Relaxed structures from a DFT study of these cases:
- tricarbonyl(2,3-dimethylbutadiene)ruthenium adsorbed on a full inhibitor layer of acetic acid (bound by AcOH + OH* → C2H3O2* + H2O; 3.4 per nm²) on amorphous SiO2 with 4.1 OH per nm²
- the reaction [C2H3O2]* + Ru(dmbd)(CO)3 → [C2H3O2]Ru(dmbd)(CO)2* + CO (Ru(dmbd)(CO)3 = tricarbonyl(2,3-dimethylbutadiene)ruthenium) at a full inhibitor layer of acetic acid (bound by AcOH + OH* → C2H3O2* + H2O; 3.4 per nm²), less one molecule per cell, on amorphous SiO2 with 4.1 OH per nm²
- the reaction O-H* + Ru(dmbd)(CO)3 → O-Ru(CO)3(dmbd·H)* (Ru(dmbd)(CO)3 = tricarbonyl(2,3-dimethylbutadiene)ruthenium) at a full inhibitor layer of acetic acid (bound by AcOH + OH* → C2H3O2* + H2O; 3.4 per nm²), less one molecule per cell, on amorphous SiO2 with 4.1 OH per nm²
- tricarbonyl(2,3-dimethylbutadiene)ruthenium adsorbed on a full inhibitor layer of acetic acid (bound by AcOH + OH* → C2H3O2* + H2O; 3.4 per nm²), less one molecule per cell, on amorphous SiO2 with 4.1 OH per nm²
- the reaction Ru(dmbd)(CO)3 → Ru(dmbd)(CO)2* + CO (Ru(dmbd)(CO)3 = tricarbonyl(2,3-dimethylbutadiene)ruthenium) at a full inhibitor layer of acetic acid (bound by AcOH + OH* → C2H3O2* + H2O; 3.4 per nm²), less one molecule per cell, on amorphous SiO2 with 4.1 OH per nm²
- the reaction [C2H3O2]* + Ru(dmbd)(CO)3 → [C2H3O2]Ru(dmbd)(CO)2* + CO (Ru(dmbd)(CO)3 = tricarbonyl(2,3-dimethylbutadiene)ruthenium) at a full inhibitor layer of acetic acid (bound by AcOH + OH* → C2H3O2* + H2O; 3.4 per nm²) on amorphous SiO2 with 4.1 OH per nm²
- the reaction O-H* + Ru(dmbd)(CO)3 → O-Ru(CO)3(dmbd·H)* (Ru(dmbd)(CO)3 = tricarbonyl(2,3-dimethylbutadiene)ruthenium) at a full inhibitor layer of acetic acid (bound by AcOH + OH* → C2H3O2* + H2O; 3.4 per nm²) on amorphous SiO2 with 4.1 OH per nm²

They can include metastable forms and reference structures, such as a clean host or a free molecule. Learned potentials proposed many of the starting structures, and made any amorphous part.

A slab (C10H22O65Si29), relaxed in r2SCAN+rVV10 with the first 34 atoms held:
126
Lattice="12.0481 0 0 -0.1842 12.0409 0 0 0 27.5" pbc="T T F"
H 6.495 8.504 6
H 1.397 2.37 6.221
H 5.891 4.253 6.189
H 11.44 11.547 6.235
O 0.269 11.591 6.618
O 0.771 2.226 6.933
O 8.161 3.645 7.092
H 10.633 4.226 7.212
Si 6.606 3.958 7.436
Si 6.571 8.685 7.449
Si 0.771 0.764 7.654
O 7.192 10.182 7.743
H 2.94 4.14 7.884
Si 9.444 3.98 8.027
O 5.941 2.668 8.148
O 7.549 7.546 8.092
O 5.076 8.57 8.086
O 2.237 0.405 8.21
O 6.488 5.182 8.481
O 9.145 0.083 8.704
O 11.695 0.874 8.784
O 9.067 5.368 8.81
O 3.884 10.753 8.875
O 9.703 2.679 8.951
Si 7.654 6.183 8.968
Si 7.948 10.878 9
Si 3.326 0.06 9.347
Si 10.2 1.178 9.301
Si 4.285 9.267 9.312
O 8.806 9.659 9.647
O 2.968 8.441 9.835
O 6.863 11.426 10.101
O 5.329 9.28 10.562
O 2.308 11.819 10.685
Si 3.003 4.295 9.329
O 2.997 5.89 9.475
O 4.473 1.164 9.66
Si 5.353 2.52 9.656
O 4.374 3.749 9.989
O 1.796 3.57 10.133
O 7.306 6.457 10.519
Si 2.842 7.024 10.584
O 6.542 2.645 10.762
O 10.337 1.104 10.908
Si 9.199 9.474 11.215
O 1.41 6.787 11.308
O 10.687 9.991 11.486
O 11.746 3.28 11.573
O 4.134 7.038 11.584
Si 1.319 3.308 11.664
O 9.004 7.963 11.738
Si 7.108 11.484 11.711
O 9.049 3.177 11.766
Si 10.464 2.371 11.924
Si 4.971 8.404 11.922
Si 7.602 2.464 11.965
Si 7.664 7.079 11.959
Si 1.999 0.287 12.134
O 7.906 0.882 12.073
O 8.193 10.375 12.091
O 1.972 1.919 12.215
O 0.306 11.816 12.297
O 6.408 7.957 12.523
O 1.758 4.571 12.608
O 5.878 11.261 12.745
Si 1.22 6.102 12.78
Si 11.423 10.613 12.781
O 4.006 9.243 12.905
O 7.967 5.923 13.035
O 2.758 11.593 13.225
O 10.738 1.829 13.42
O 7.054 2.864 13.445
O 11.753 6.071 13.387
O 0.238 9.377 13.357
O 1.958 7.222 13.713
O 10.342 11.251 13.842
Si 3.351 10.284 13.968
H 5.602 4.874 14.056
Si 10.23 0.698 14.437
H 5.058 6.511 14.382
Si 1.152 8.488 14.357
Si 5.888 11.376 14.383
Si 8.541 5.719 14.529
O 9.184 4.246 14.62
O 6.128 0.877 14.806
O 8.7 1.07 14.793
Si 7.333 1.939 14.759
C 5.189 5.523 14.831
Si 11.281 6.52 14.887
O 9.701 6.825 14.852
O 2.279 9.5 14.906
O 7.16 10.478 14.933
O 4.528 10.756 14.958
O 0.974 0.268 15.226
H 4.225 5.152 15.169
O 0.083 7.819 15.392
H 9.391 3.913 15.522
O 1.567 4.916 15.486
O 7.413 6.002 15.675
H 9.446 9.602 15.721
O 10.951 0.757 15.929
O 11.477 5.32 16.016
C 6.126 5.641 15.988
C 0.185 0.369 16.131
O 7.162 2.828 16.123
C 0.609 4.675 16.178
C 7.602 10.54 16.222
H 8.247 8.532 16.41
C 8.671 9.536 16.486
O 7.154 11.326 17.017
O 9.155 3.202 17.079
O 5.833 5.498 17.14
C 7.973 2.962 17.199
H 11.719 3.048 17.161
H 1.47 3.089 17.293
C 0.555 3.675 17.281
H 9.083 9.686 17.48
C 0.47 0.06 17.564
H 1.358 12.03 17.723
H 11.872 11.138 17.799
H 0.016 0.801 18.22
H 0.437 4.201 18.231
H 6.827 1.803 18.526
C 7.244 2.812 18.482
H 6.414 3.52 18.492
H 7.913 2.988 19.319

A slab (C19H32O68RuSi29), relaxed in r2SCAN+rVV10 with the first 34 atoms held:
149
Lattice="12.0481 0 0 -0.1842 12.0409 0 0 0 30" pbc="T T F"
H 6.495 8.504 6
H 1.397 2.37 6.221
H 5.891 4.253 6.189
H 11.44 11.547 6.235
O 0.269 11.591 6.618
O 0.771 2.226 6.933
O 8.161 3.645 7.092
H 10.633 4.226 7.212
Si 6.606 3.958 7.436
Si 6.571 8.685 7.449
Si 0.771 0.764 7.654
O 7.192 10.182 7.744
H 2.94 4.14 7.884
Si 9.444 3.98 8.027
O 5.941 2.668 8.148
O 7.549 7.546 8.092
O 5.076 8.57 8.086
O 2.237 0.405 8.21
O 6.488 5.182 8.481
O 9.145 0.083 8.704
O 11.695 0.874 8.784
O 9.067 5.368 8.81
O 3.884 10.753 8.875
O 9.703 2.679 8.951
Si 7.654 6.183 8.968
Si 7.948 10.878 9.001
Si 3.326 0.06 9.346
Si 10.2 1.178 9.301
Si 4.285 9.267 9.312
O 8.806 9.659 9.647
O 2.968 8.441 9.835
O 6.863 11.426 10.101
O 5.329 9.28 10.562
O 2.308 11.819 10.685
Si 3.002 4.3 9.331
O 2.991 5.893 9.483
O 4.471 1.165 9.66
Si 5.352 2.521 9.655
O 4.375 3.752 9.987
O 1.798 3.577 10.141
O 7.304 6.463 10.517
Si 2.837 7.028 10.593
O 6.545 2.649 10.757
O 10.34 1.102 10.907
Si 9.205 9.478 11.214
O 1.408 6.793 11.325
O 10.693 9.997 11.483
O 11.746 3.282 11.568
O 4.132 7.042 11.59
Si 1.318 3.314 11.67
O 9.009 7.967 11.736
Si 7.11 11.483 11.709
O 9.054 3.176 11.762
Si 10.469 2.37 11.923
Si 4.972 8.408 11.924
Si 7.607 2.463 11.958
Si 7.668 7.084 11.954
Si 2.003 0.291 12.136
O 7.907 0.882 12.064
O 8.196 10.376 12.091
O 1.974 1.924 12.216
O 0.311 11.822 12.306
O 6.408 7.954 12.526
O 1.744 4.575 12.623
O 5.878 11.258 12.739
Si 1.207 6.107 12.8
Si 11.427 10.615 12.783
O 4.006 9.247 12.906
O 7.98 5.92 13.019
O 2.761 11.602 13.23
O 10.752 1.826 13.416
O 7.059 2.868 13.435
O 11.741 6.084 13.413
O 0.242 9.376 13.352
O 1.952 7.222 13.734
O 10.341 11.252 13.836
H 5.724 4.718 13.868
Si 3.351 10.288 13.97
H 4.977 6.279 14.174
Si 10.233 0.7 14.433
Si 1.146 8.496 14.369
Si 5.893 11.383 14.376
Si 8.545 5.703 14.512
O 9.194 4.238 14.62
C 5.215 5.31 14.625
O 6.12 0.887 14.784
O 8.699 1.077 14.764
Si 7.332 1.942 14.751
H 4.286 4.84 14.939
Si 11.266 6.534 14.916
O 9.677 6.819 14.875
O 2.28 9.505 14.906
O 7.168 10.499 14.93
O 4.535 10.76 14.954
O 0.948 0.11 15.343
O 0.066 7.842 15.402
H 9.386 3.908 15.532
O 1.566 4.93 15.531
O 7.347 5.942 15.619
H 9.488 9.631 15.684
C 6.076 5.565 15.813
O 10.931 0.76 15.93
O 11.473 5.342 16.044
O 7.181 2.829 16.114
C 0.116 0.263 16.203
C 0.606 4.704 16.226
C 7.673 10.612 16.194
H 8.267 8.6 16.403
H 3.497 7.278 16.475
H 5.549 8.432 16.477
C 8.721 9.591 16.459
O 5.631 5.517 16.947
O 7.28 11.451 16.966
O 9.173 3.219 17.063
C 8.01 2.902 17.191
H 11.716 3.097 17.245
H 1.464 3.151 17.393
C 0.547 3.733 17.355
H 9.146 9.734 17.448
O 4.596 0.757 17.542
C 3.251 7.477 17.519
H 2.477 8.251 17.53
C 5.608 8.463 17.564
C 0.091 11.958 17.645
C 3.748 11.91 17.738
H 2.825 6.566 17.94
H 6.113 9.342 17.948
H 11.486 11.111 17.868
H 1.121 11.688 17.857
H 11.991 0.743 18.275
H 0.413 4.285 18.288
C 4.458 7.959 18.268
O 9.252 6.908 18.421
H 7.189 1.477 18.469
C 7.338 2.562 18.464
H 6.352 3.023 18.499
C 8.104 6.784 18.491
Ru 6.245 6.705 18.728
H 7.943 2.864 19.313
C 4.586 7.813 19.668
H 6.329 9.128 19.946
C 6.265 5.351 20.025
H 2.83 6.593 20.047
C 5.892 8.168 20.211
C 3.489 7.3 20.55
O 6.254 4.6 20.905
H 2.872 8.137 20.895
H 6.048 7.914 21.255
H 3.903 6.815 21.435

A slab (C18H32O67RuSi29), relaxed in r2SCAN+rVV10 with the first 34 atoms held:
147
Lattice="12.0481 0 0 -0.1842 12.0409 0 0 0 30" pbc="T T F"
H 6.495 8.504 6
H 1.397 2.37 6.221
H 5.891 4.253 6.189
H 11.44 11.547 6.235
O 0.269 11.591 6.618
O 0.771 2.226 6.933
O 8.161 3.645 7.092
H 10.633 4.226 7.212
Si 6.606 3.958 7.436
Si 6.571 8.685 7.449
Si 0.771 0.764 7.654
O 7.192 10.182 7.744
H 2.94 4.14 7.884
Si 9.444 3.98 8.027
O 5.941 2.668 8.148
O 7.549 7.546 8.092
O 5.076 8.57 8.086
O 2.237 0.405 8.21
O 6.488 5.182 8.481
O 9.145 0.083 8.704
O 11.695 0.874 8.784
O 9.067 5.368 8.81
O 3.884 10.753 8.875
O 9.703 2.679 8.951
Si 7.654 6.183 8.968
Si 7.948 10.878 9.001
Si 3.326 0.06 9.346
Si 10.2 1.178 9.301
Si 4.285 9.267 9.312
O 8.806 9.659 9.647
O 2.968 8.441 9.835
O 6.863 11.426 10.101
O 5.329 9.28 10.562
O 2.308 11.819 10.685
Si 3.004 4.3 9.331
O 2.995 5.894 9.482
O 4.472 1.165 9.66
Si 5.353 2.52 9.655
O 4.376 3.752 9.987
O 1.799 3.581 10.141
O 7.303 6.461 10.517
Si 2.838 7.028 10.592
O 6.545 2.647 10.758
O 10.34 1.103 10.907
Si 9.202 9.476 11.215
O 1.408 6.791 11.323
O 10.689 9.995 11.484
O 11.745 3.286 11.564
O 4.131 7.043 11.592
Si 1.317 3.316 11.67
O 9.007 7.964 11.735
Si 7.108 11.483 11.711
O 9.053 3.178 11.759
Si 10.469 2.373 11.92
Si 4.972 8.409 11.926
Si 7.608 2.462 11.957
Si 7.667 7.082 11.954
Si 2.001 0.291 12.134
O 7.91 0.881 12.064
O 8.192 10.372 12.091
O 1.972 1.924 12.214
O 0.308 11.821 12.294
O 6.408 7.953 12.526
O 1.743 4.576 12.626
O 5.88 11.261 12.746
Si 1.207 6.108 12.798
Si 11.426 10.618 12.78
O 4.008 9.247 12.91
O 7.978 5.917 13.02
O 2.761 11.6 13.224
O 10.752 1.833 13.413
O 7.062 2.864 13.435
O 11.741 6.086 13.41
O 0.241 9.381 13.351
O 1.951 7.226 13.731
O 10.344 11.257 13.837
H 5.717 4.681 13.9
Si 3.352 10.292 13.972
H 5.015 6.27 14.156
Si 10.239 0.705 14.432
Si 1.146 8.499 14.365
Si 5.891 11.384 14.385
Si 8.546 5.704 14.512
O 9.195 4.24 14.624
C 5.22 5.309 14.637
O 6.124 0.889 14.794
O 8.706 1.079 14.77
Si 7.338 1.941 14.753
Si 11.266 6.538 14.913
O 9.677 6.822 14.87
O 2.277 9.51 14.906
O 7.165 10.5 14.94
H 4.277 4.873 14.958
O 4.531 10.765 14.959
O 0.965 0.229 15.239
O 0.066 7.844 15.399
H 9.388 3.914 15.536
O 1.571 4.95 15.545
O 7.352 5.948 15.623
H 9.511 9.666 15.697
C 6.084 5.567 15.822
O 10.951 0.775 15.926
O 11.471 5.349 16.044
C 0.179 0.368 16.142
O 7.186 2.836 16.111
C 0.609 4.726 16.241
C 7.682 10.619 16.2
H 8.293 8.605 16.375
H 3.497 7.25 16.498
H 5.535 8.422 16.489
C 8.733 9.6 16.46
O 5.645 5.515 16.958
O 7.301 11.463 16.97
O 9.17 3.219 17.077
C 8.007 2.903 17.194
H 11.731 3.13 17.282
H 1.478 3.204 17.441
C 0.556 3.775 17.386
C 3.257 7.433 17.545
H 9.146 9.728 17.456
C 0.454 0.088 17.582
H 2.461 8.185 17.57
C 5.599 8.458 17.574
H 1.525 0.029 17.752
H 11.865 11.164 17.829
H 2.86 6.508 17.964
H 6.096 9.344 17.953
H -0.013 0.833 18.223
H 0.409 4.343 18.308
C 4.46 7.94 18.287
H 7.129 1.482 18.444
O 9.266 6.94 18.413
C 7.319 2.56 18.459
H 6.354 3.062 18.499
C 8.12 6.805 18.488
Ru 6.263 6.708 18.736
H 7.93 2.825 19.316
C 4.598 7.796 19.687
C 6.307 5.356 20.036
H 6.326 9.132 19.952
H 2.854 6.561 20.07
C 5.902 8.168 20.221
C 3.52 7.258 20.577
O 6.306 4.608 20.917
H 2.907 8.083 20.956
H 6.068 7.916 21.264
H 3.953 6.755 21.442

A slab (C17H30O67RuSi29), relaxed in r2SCAN+rVV10 with the first 34 atoms held:
144
Lattice="12.0481 0 0 -0.1842 12.0409 0 0 0 30" pbc="T T F"
H 6.495 8.504 6
H 1.397 2.37 6.221
H 5.891 4.253 6.189
H 11.44 11.547 6.236
O 0.269 11.591 6.618
O 0.771 2.226 6.933
O 8.161 3.645 7.092
H 10.633 4.226 7.212
Si 6.606 3.958 7.436
Si 6.571 8.685 7.449
Si 0.771 0.764 7.654
O 7.192 10.182 7.744
H 2.94 4.14 7.884
Si 9.444 3.98 8.027
O 5.941 2.668 8.148
O 7.549 7.546 8.092
O 5.076 8.57 8.086
O 2.237 0.405 8.21
O 6.488 5.182 8.481
O 9.145 0.083 8.704
O 11.695 0.874 8.784
O 9.067 5.368 8.81
O 3.884 10.753 8.875
O 9.703 2.679 8.951
Si 7.654 6.183 8.968
Si 7.948 10.878 9.001
Si 3.326 0.06 9.346
Si 10.2 1.178 9.301
Si 4.285 9.267 9.312
O 8.806 9.659 9.647
O 2.968 8.441 9.835
O 6.863 11.426 10.101
O 5.329 9.28 10.562
O 2.308 11.819 10.685
Si 3.002 4.298 9.327
O 3.01 5.893 9.465
O 4.471 1.164 9.662
Si 5.351 2.522 9.656
O 4.368 3.746 9.988
O 1.79 3.581 10.132
O 7.313 6.463 10.518
Si 2.845 7.022 10.578
O 6.537 2.659 10.761
O 10.335 1.102 10.907
Si 9.202 9.492 11.217
O 1.405 6.77 11.285
O 10.685 10.023 11.497
O 11.741 3.276 11.57
O 4.132 7.036 11.584
Si 1.312 3.31 11.66
O 9.014 7.979 11.736
Si 7.104 11.494 11.712
O 9.044 3.184 11.759
Si 10.455 2.37 11.925
Si 4.974 8.401 11.922
Si 7.595 2.478 11.967
Si 7.678 7.089 11.954
Si 2.003 0.288 12.133
O 7.893 0.896 12.066
O 8.193 10.389 12.094
O 1.972 1.92 12.209
O 0.317 11.821 12.357
O 6.411 7.95 12.521
O 1.757 4.566 12.613
O 5.873 11.27 12.742
Si 1.215 6.099 12.763
Si 11.408 10.62 12.812
O 3.999 9.256 12.881
O 8.002 5.935 13.024
O 2.74 11.608 13.255
O 10.722 1.828 13.414
O 7.043 2.884 13.446
O 11.753 6.053 13.381
O 0.204 9.366 13.382
O 1.952 7.23 13.681
H 5.434 5.278 13.825
O 10.363 11.27 13.887
Si 3.356 10.278 13.961
Si 1.141 8.476 14.358
Si 5.885 11.39 14.381
Si 10.235 0.721 14.482
Si 8.539 5.71 14.528
O 9.165 4.23 14.618
Si 7.32 1.945 14.749
H 4.108 6.107 14.699
O 6.098 0.898 14.792
O 8.674 1.066 14.767
C 5.07 5.612 14.799
Si 11.302 6.472 14.896
O 9.721 6.778 14.896
O 2.274 9.494 14.885
O 7.163 10.509 14.931
O 4.524 10.765 14.948
H 4.96 4.716 15.415
C 6.064 6.524 15.436
O 0.105 7.768 15.399
H 9.436 3.883 15.492
O 1.658 5.036 15.565
O 7.318 5.963 15.578
H 9.425 9.613 15.76
O 11.041 0.819 15.88
O 5.846 7.622 15.86
O 11.517 5.238 15.989
O 7.186 2.789 16.16
C 0.688 4.675 16.188
C 7.584 10.57 16.228
H 8.193 8.575 16.461
C 8.643 9.568 16.519
H 1.323 12.012 16.53
H 10.649 1.393 16.552
H 0.584 2.63 16.657
H -0.056 10.634 16.777
O 9.258 2.994 16.992
O 7.118 11.363 17.009
C 8.067 2.825 17.177
C 0.672 3.578 17.198
H 2.969 0.712 17.326
H 4.429 9.789 17.291
C 2.061 11.944 17.321
H 2.246 7.683 17.495
H 9.052 9.741 17.51
C 0.193 10.027 17.642
H 1.62 3.559 17.732
C 2.541 10.662 17.755
H 11.877 3.661 17.878
H 11.486 9.294 17.897
C 1.552 9.649 17.911
C 3.985 10.41 18.073
H 4.546 11.343 18.097
C 1.901 8.262 18.359
C 7.435 2.644 18.509
H 7.046 1.624 18.558
H 6.585 3.318 18.617
H 1.026 7.757 18.767
O 10.869 1.268 18.977
H 4.121 9.894 19.023
C 11.775 0.566 19.078
H 2.698 8.245 19.102
Ru 0.996 11.384 19.18
H 8.163 2.803 19.297
C 2.392 0.351 20.261
C 0.368 10.319 20.636
O 3.141 0.979 20.86
O -0.019 9.652 21.484

A slab (C17H30O67RuSi29), relaxed in r2SCAN+rVV10 with the first 34 atoms held:
144
Lattice="12.0481 0 0 -0.1842 12.0409 0 0 0 30" pbc="T T F"
H 6.495 8.504 6
H 1.397 2.37 6.221
H 5.891 4.253 6.189
H 11.44 11.547 6.235
O 0.269 11.591 6.618
O 0.771 2.226 6.933
O 8.161 3.645 7.092
H 10.633 4.226 7.212
Si 6.606 3.958 7.436
Si 6.571 8.685 7.449
Si 0.771 0.764 7.654
O 7.192 10.182 7.744
H 2.94 4.14 7.884
Si 9.444 3.98 8.027
O 5.941 2.668 8.148
O 7.549 7.546 8.092
O 5.076 8.57 8.086
O 2.237 0.405 8.21
O 6.488 5.182 8.481
O 9.145 0.083 8.704
O 11.695 0.874 8.784
O 9.067 5.368 8.81
O 3.884 10.753 8.875
O 9.703 2.679 8.951
Si 7.654 6.183 8.968
Si 7.948 10.878 9.001
Si 3.326 0.06 9.346
Si 10.2 1.178 9.301
Si 4.285 9.267 9.312
O 8.806 9.659 9.647
O 2.968 8.441 9.835
O 6.863 11.426 10.101
O 5.329 9.28 10.562
O 2.308 11.819 10.685
Si 3.002 4.297 9.327
O 3.01 5.893 9.466
O 4.472 1.163 9.662
Si 5.352 2.521 9.656
O 4.369 3.746 9.988
O 1.789 3.579 10.129
O 7.312 6.461 10.521
Si 2.845 7.022 10.579
O 6.538 2.655 10.762
O 10.34 1.102 10.906
Si 9.201 9.483 11.218
O 1.411 6.772 11.293
O 10.685 10.012 11.498
O 11.742 3.278 11.572
O 4.134 7.039 11.584
Si 1.313 3.312 11.659
O 9.008 7.972 11.741
Si 7.108 11.491 11.711
O 9.046 3.181 11.754
Si 10.458 2.369 11.925
Si 4.971 8.405 11.918
Si 7.6 2.471 11.963
Si 7.668 7.086 11.961
Si 2.001 0.29 12.132
O 7.903 0.89 12.058
O 8.192 10.381 12.094
O 1.97 1.92 12.207
O 0.318 11.816 12.352
O 6.407 7.963 12.522
O 1.766 4.565 12.609
O 5.88 11.272 12.75
Si 1.227 6.097 12.772
Si 11.413 10.612 12.809
O 3.999 9.259 12.883
O 7.968 5.938 13.046
O 2.743 11.615 13.256
O 10.725 1.82 13.411
O 7.048 2.865 13.444
O 11.762 6.055 13.381
O 0.218 9.362 13.374
O 1.965 7.23 13.688
O 10.371 11.261 13.887
Si 3.353 10.284 13.959
H 5.609 4.778 14.099
H 5.194 6.473 14.257
Si 1.149 8.475 14.359
Si 5.89 11.387 14.388
Si 10.244 0.713 14.481
Si 8.56 5.696 14.526
O 9.211 4.223 14.551
O 6.108 0.89 14.812
O 8.678 1.044 14.759
Si 7.333 1.933 14.754
C 5.224 5.524 14.796
Si 11.305 6.476 14.893
O 9.725 6.787 14.875
O 2.278 9.498 14.888
O 7.154 10.486 14.947
O 4.528 10.754 14.95
H 4.223 5.259 15.127
H 9.485 3.86 15.418
O 0.108 7.772 15.398
O 1.635 5.008 15.517
O 7.446 5.931 15.695
H 9.457 9.652 15.792
O 11.049 0.815 15.878
O 11.513 5.252 15.996
C 6.128 5.665 15.977
O 7.203 2.818 16.135
C 0.682 4.68 16.183
C 7.591 10.57 16.24
H 8.246 8.565 16.441
H 10.659 1.394 16.546
C 8.658 9.573 16.532
H 1.504 0.016 16.563
H 0.635 2.652 16.736
H -0.033 10.648 16.763
O 9.288 3.003 16.94
O 7.135 11.372 17.014
C 8.09 2.939 17.147
O 5.787 5.607 17.123
C 0.689 3.624 17.236
H 2.937 0.775 17.397
H 4.455 9.904 17.353
C 2.045 11.993 17.367
H 2.29 7.721 17.527
H 9.042 9.73 17.535
C 0.206 10.039 17.628
H 1.635 3.659 17.774
C 2.538 10.715 17.797
H 11.889 3.714 17.908
H 11.507 9.289 17.861
C 1.565 9.682 17.927
C 3.98 10.491 18.143
H 4.518 11.436 18.203
C 1.924 8.3 18.382
C 7.443 3.024 18.476
H 6.778 3.891 18.474
H 6.825 2.137 18.629
H 1.047 7.786 18.775
O 10.822 1.266 18.972
C 11.728 0.568 19.086
H 2.706 8.292 19.14
H 4.11 9.953 19.081
Ru 0.953 11.389 19.198
H 8.195 3.111 19.255
C 2.326 0.333 20.327
C 0.313 10.297 20.629
O 3.069 0.93 20.963
O -0.067 9.611 21.465

A slab (C17H30O67RuSi29), relaxed in r2SCAN+rVV10 with the first 34 atoms held:
144
Lattice="12.0481 0 0 -0.1842 12.0409 0 0 0 30" pbc="T T F"
H 6.495 8.504 6
H 1.397 2.37 6.221
H 5.891 4.253 6.189
H 11.44 11.547 6.235
O 0.269 11.591 6.618
O 0.771 2.226 6.933
O 8.161 3.645 7.092
H 10.633 4.226 7.212
Si 6.606 3.958 7.436
Si 6.571 8.685 7.449
Si 0.771 0.764 7.654
O 7.192 10.182 7.744
H 2.94 4.14 7.884
Si 9.444 3.98 8.027
O 5.941 2.668 8.148
O 7.549 7.546 8.092
O 5.076 8.57 8.086
O 2.237 0.405 8.21
O 6.488 5.182 8.481
O 9.145 0.083 8.704
O 11.695 0.874 8.784
O 9.067 5.368 8.81
O 3.884 10.753 8.875
O 9.703 2.679 8.951
Si 7.654 6.183 8.968
Si 7.948 10.878 9.001
Si 3.326 0.06 9.346
Si 10.2 1.178 9.301
Si 4.285 9.267 9.312
O 8.806 9.659 9.647
O 2.968 8.441 9.835
O 6.863 11.426 10.101
O 5.329 9.28 10.562
O 2.308 11.819 10.685
Si 3.002 4.298 9.327
O 3.009 5.893 9.465
O 4.471 1.164 9.662
Si 5.352 2.522 9.656
O 4.368 3.747 9.988
O 1.79 3.58 10.132
O 7.314 6.463 10.518
Si 2.845 7.022 10.578
O 6.538 2.661 10.762
O 10.334 1.102 10.907
Si 9.203 9.492 11.217
O 1.406 6.77 11.286
O 10.686 10.023 11.495
O 11.742 3.274 11.57
O 4.132 7.036 11.584
Si 1.313 3.31 11.66
O 9.015 7.98 11.736
Si 7.104 11.493 11.712
O 9.045 3.184 11.76
Si 10.456 2.369 11.926
Si 4.975 8.401 11.922
Si 7.595 2.479 11.968
Si 7.679 7.09 11.953
Si 2.004 0.288 12.134
O 7.891 0.896 12.066
O 8.195 10.389 12.093
O 1.973 1.92 12.209
O 0.318 11.822 12.357
O 6.412 7.951 12.52
O 1.757 4.566 12.613
O 5.874 11.265 12.743
Si 1.214 6.098 12.764
Si 11.409 10.62 12.811
O 4 9.255 12.882
O 8.002 5.935 13.023
O 2.741 11.608 13.255
O 10.723 1.827 13.415
O 7.044 2.885 13.447
O 11.753 6.051 13.382
O 0.207 9.366 13.378
O 1.952 7.229 13.682
H 5.443 5.291 13.812
O 10.364 11.269 13.886
Si 3.356 10.277 13.962
Si 1.141 8.476 14.357
Si 5.885 11.388 14.381
Si 10.237 0.72 14.482
Si 8.536 5.716 14.529
O 9.158 4.236 14.629
Si 7.321 1.943 14.748
H 4.108 6.108 14.684
O 6.097 0.898 14.787
O 8.674 1.063 14.765
C 5.072 5.619 14.786
Si 11.3 6.474 14.895
O 9.72 6.783 14.893
O 2.274 9.494 14.885
O 7.162 10.509 14.936
O 4.524 10.764 14.95
H 4.965 4.72 15.397
C 6.058 6.533 15.433
O 0.103 7.771 15.397
H 9.426 3.886 15.503
O 1.654 5.034 15.566
O 7.315 5.981 15.577
H 9.425 9.624 15.792
O 11.044 0.815 15.88
O 5.831 7.627 15.864
O 11.514 5.243 15.991
O 7.187 2.781 16.162
C 0.684 4.68 16.193
C 7.574 10.576 16.234
H 8.184 8.579 16.467
C 8.63 9.574 16.538
H 10.657 1.389 16.554
H 1.367 11.997 16.558
H 0.592 2.638 16.679
H -0.04 10.643 16.777
O 9.26 2.981 16.992
O 7.105 11.374 17.009
C 8.071 2.802 17.179
C 0.669 3.59 17.211
H 4.42 9.703 17.295
H 3.026 0.655 17.371
C 2.101 11.903 17.352
H 2.205 7.637 17.485
H 9.022 9.744 17.537
C 0.19 10.019 17.634
H 1.613 3.583 17.752
C 2.55 10.605 17.771
H 11.87 3.673 17.886
H 11.466 9.298 17.875
C 1.538 9.611 17.909
C 3.986 10.318 18.089
H 4.566 11.238 18.135
C 1.855 8.214 18.349
H 7.092 1.552 18.539
C 7.444 2.587 18.507
H 6.571 3.23 18.617
H 0.964 7.72 18.736
O 10.92 1.269 18.981
H 4.107 9.78 19.029
C 11.813 0.553 19.092
H 2.637 8.175 19.107
Ru 1.009 11.34 19.195
H 8.165 2.76 19.299
C 2.424 0.263 20.295
C 0.352 10.267 20.633
O 3.198 0.854 20.901
O -0.039 9.585 21.468
